Relaxed structures from a DFT study of CH2NC adsorbed on Mo/N-terminated β-Mo2N(001)

They can include metastable forms and reference structures, such as a clean host or a free molecule. Learned potentials proposed many of the starting structures, and made any amorphous part.

A slab (C2H2Mo72N37), relaxed in rev-vdW-DF2 with the first 72 atoms held:
113
Lattice="12.0037 0 0 -3.0009 9.0027 0 0 0 25" pbc="T T F"
Mo 1.511 1.5 6
Mo 7.512 1.5 6
Mo -1.49 4.501 6
Mo 4.511 4.501 6
Mo 1.51 7.502 6
Mo 7.512 7.502 6
N 0.01 0 6.094
N 6.012 0 6.094
N 3.011 3.001 6.094
N 9.013 3.001 6.094
N 0.01 6.002 6.094
N 6.012 6.002 6.094
Mo 4.511 1.5 6.188
Mo 10.513 1.5 6.188
Mo 1.511 4.501 6.188
Mo 7.512 4.501 6.188
Mo -1.49 7.502 6.188
Mo 4.511 7.502 6.188
Mo 3.011 0 7.997
Mo 9.013 0 7.997
Mo 0.01 3.001 7.997
Mo 6.012 3.001 7.997
Mo 3.011 6.002 7.997
Mo 9.013 6.002 7.997
N 1.511 1.5 8.091
N 7.512 1.5 8.091
N -1.49 4.501 8.091
N 4.511 4.501 8.091
N 1.51 7.502 8.091
N 7.512 7.502 8.091
Mo 0.01 0 8.185
Mo 6.012 0 8.185
Mo 3.011 3.001 8.185
Mo 9.013 3.001 8.185
Mo 0.01 6.002 8.185
Mo 6.012 6.002 8.185
Mo 4.511 1.5 9.993
Mo 10.513 1.5 9.993
Mo 1.511 4.501 9.993
Mo 7.512 4.501 9.993
Mo -1.49 7.502 9.993
Mo 4.511 7.502 9.993
N 3.011 0 10.088
N 9.013 0 10.088
N 0.01 3.001 10.088
N 6.012 3.001 10.088
N 3.011 6.002 10.088
N 9.013 6.002 10.088
Mo 1.511 1.5 10.182
Mo 7.512 1.5 10.182
Mo -1.49 4.501 10.182
Mo 4.511 4.501 10.182
Mo 1.51 7.502 10.182
Mo 7.512 7.502 10.182
Mo 0.01 0 11.99
Mo 6.012 0 11.99
Mo 3.011 3.001 11.99
Mo 9.013 3.001 11.99
Mo 0.01 6.002 11.99
Mo 6.012 6.002 11.99
N 4.511 1.5 12.084
N 10.513 1.5 12.084
N 1.511 4.501 12.084
N 7.512 4.501 12.084
N -1.49 7.502 12.084
N 4.511 7.502 12.084
Mo 3.011 0 12.178
Mo 9.013 0 12.178
Mo 0.01 3.001 12.178
Mo 6.012 3.001 12.178
Mo 3.011 6.002 12.178
Mo 9.013 6.002 12.178
N 9.021 2.999 14.048
N 0.01 6.014 14.047
N 6.019 5.996 14.048
N 0.011 0.01 14.061
N 3.026 2.983 14.057
Mo -1.484 4.503 14.101
Mo 4.518 4.487 14.127
N 3.031 8.981 14.062
Mo 1.534 1.503 14.176
Mo 4.518 1.468 14.248
Mo 7.532 1.494 14.16
Mo 1.529 4.516 14.192
Mo 1.506 7.465 14.196
Mo 7.506 7.516 14.152
Mo 4.579 7.554 14.231
Mo 10.489 1.48 14.262
Mo 7.506 4.497 14.258
Mo -1.477 7.52 14.269
Mo 3.008 0.002 16.018
Mo 6 2.974 15.984
Mo 8.948 2.969 16.044
Mo 6.047 6.017 16.044
Mo 8.988 6.016 15.97
Mo 6.006 8.997 15.985
Mo 6.007 0.001 16.053
Mo 0.008 3.067 16.105
Mo 2.937 3.084 16.097
Mo 0.08 5.939 16.111
Mo 2.98 5.912 16.074
Mo -2.986 8.993 16.053
N 10.393 4.522 16.188
N 1.516 1.47 16.33
N 4.615 4.484 16.252
N 7.502 7.539 16.346
N 7.501 1.463 16.358
N 1.516 7.539 16.356
C 1.892 4.587 17.214
N 0.625 4.637 17.703
C -0.003 3.499 18.273
H 0.681 2.853 18.836
H -0.952 3.723 18.763

A slab (C2H2Mo72N37), relaxed in rev-vdW-DF2 with the first 72 atoms held:
113
Lattice="12.0037 0 0 -3.0009 9.0027 0 0 0 25" pbc="T T F"
Mo 1.511 1.5 6
Mo 7.512 1.5 6
Mo -1.49 4.501 6
Mo 4.511 4.501 6
Mo 1.51 7.502 6
Mo 7.512 7.502 6
N 0.01 0 6.094
N 6.012 0 6.094
N 3.011 3.001 6.094
N 9.013 3.001 6.094
N 0.01 6.002 6.094
N 6.012 6.002 6.094
Mo 4.511 1.5 6.189
Mo 10.513 1.5 6.189
Mo 1.511 4.501 6.189
Mo 7.512 4.501 6.189
Mo -1.49 7.502 6.189
Mo 4.511 7.502 6.189
Mo 3.011 0 7.997
Mo 9.013 0 7.997
Mo 0.01 3.001 7.997
Mo 6.012 3.001 7.997
Mo 3.011 6.002 7.997
Mo 9.013 6.002 7.997
N 1.511 1.5 8.091
N 7.512 1.5 8.091
N -1.49 4.501 8.091
N 4.511 4.501 8.091
N 1.51 7.502 8.091
N 7.512 7.502 8.091
Mo 0.01 0 8.185
Mo 6.012 0 8.185
Mo 3.011 3.001 8.185
Mo 9.013 3.001 8.185
Mo 0.01 6.002 8.185
Mo 6.012 6.002 8.185
Mo 4.511 1.5 9.993
Mo 10.513 1.5 9.993
Mo 1.511 4.501 9.993
Mo 7.512 4.501 9.993
Mo -1.49 7.502 9.993
Mo 4.511 7.502 9.993
N 3.011 0 10.088
N 9.013 0 10.088
N 0.01 3.001 10.088
N 6.012 3.001 10.088
N 3.011 6.002 10.088
N 9.013 6.002 10.088
Mo 1.511 1.5 10.182
Mo 7.512 1.5 10.182
Mo -1.49 4.501 10.182
Mo 4.511 4.501 10.182
Mo 1.51 7.502 10.182
Mo 7.512 7.502 10.182
Mo 0.01 0 11.99
Mo 6.012 0 11.99
Mo 3.011 3.001 11.99
Mo 9.013 3.001 11.99
Mo 0.01 6.002 11.99
Mo 6.012 6.002 11.99
N 4.511 1.5 12.084
N 10.513 1.5 12.084
N 1.511 4.501 12.084
N 7.512 4.501 12.084
N -1.49 7.502 12.084
N 4.511 7.502 12.084
Mo 3.011 0 12.178
Mo 9.013 0 12.178
Mo 0.01 3.001 12.178
Mo 6.012 3.001 12.178
Mo 3.011 6.002 12.178
Mo 9.013 6.002 12.178
N -2.986 8.99 14.026
N 6.001 0.003 14.051
Mo 1.491 1.5 14.106
Mo 7.509 1.51 14.132
N 3.011 3 14.052
N 8.997 3.016 14.053
N 0.011 5.985 14.063
N 5.992 6.032 14.065
Mo 10.529 1.5 14.211
Mo 4.487 4.512 14.164
Mo 7.507 4.548 14.246
Mo 10.486 4.498 14.179
Mo 1.518 7.484 14.159
Mo 4.453 7.46 14.234
Mo 7.527 7.552 14.204
Mo 4.515 1.498 14.26
Mo 1.537 4.513 14.263
Mo -1.503 7.471 14.273
Mo 3.076 3.033 16.049
Mo 6.019 3.027 15.979
Mo 3.015 6.006 15.986
Mo 9.007 5.982 16.016
Mo 0.027 8.981 15.96
Mo 2.987 8.981 16.046
Mo 9.031 0.076 16.089
Mo -0.015 2.905 16.063
Mo 9.08 2.909 16.081
Mo 0.019 5.985 16.053
Mo 6.008 6.004 16.055
Mo 11.945 0.076 16.164
N 1.628 1.49 16.185
N 7.408 1.514 16.259
N -1.493 4.522 16.338
N 1.516 7.466 16.348
N 7.505 7.462 16.343
N 4.523 4.538 16.361
C 10.195 1.467 17.16
N 11.43 1.58 17.715
C 0.052 0.478 18.348
H 1.008 0.72 18.813
H 8.374 8.85 18.93
